Relaxed crystal structures

LaMn3V4O12 (C2/m), relaxed in PBE+U:
{"group": "C2/m", "cell": {"a": 10.644, "b": 7.647, "c": 7.534, "beta": 134.83}, "sites": [["La", "2a", 0, 0, 0], ["Mn", "2b", 0, 0.5, 0], ["Mn", "2c", 0, 0, 0.5], ["Mn", "2d", 0, 0.5, 0.5], ["V", "4e", 0.25, 0.25, 0], ["V", "4f", 0.25, 0.25, 0.5], ["O", "4i", 0.2933, 0, 0.1029], ["O", "4i", 0.2938, 0, 0.4862], ["O", "8j", 0.0052, 0.1889, 0.3008], ["O", "8j", 0.1897, 0.2932, 0.1806]]}
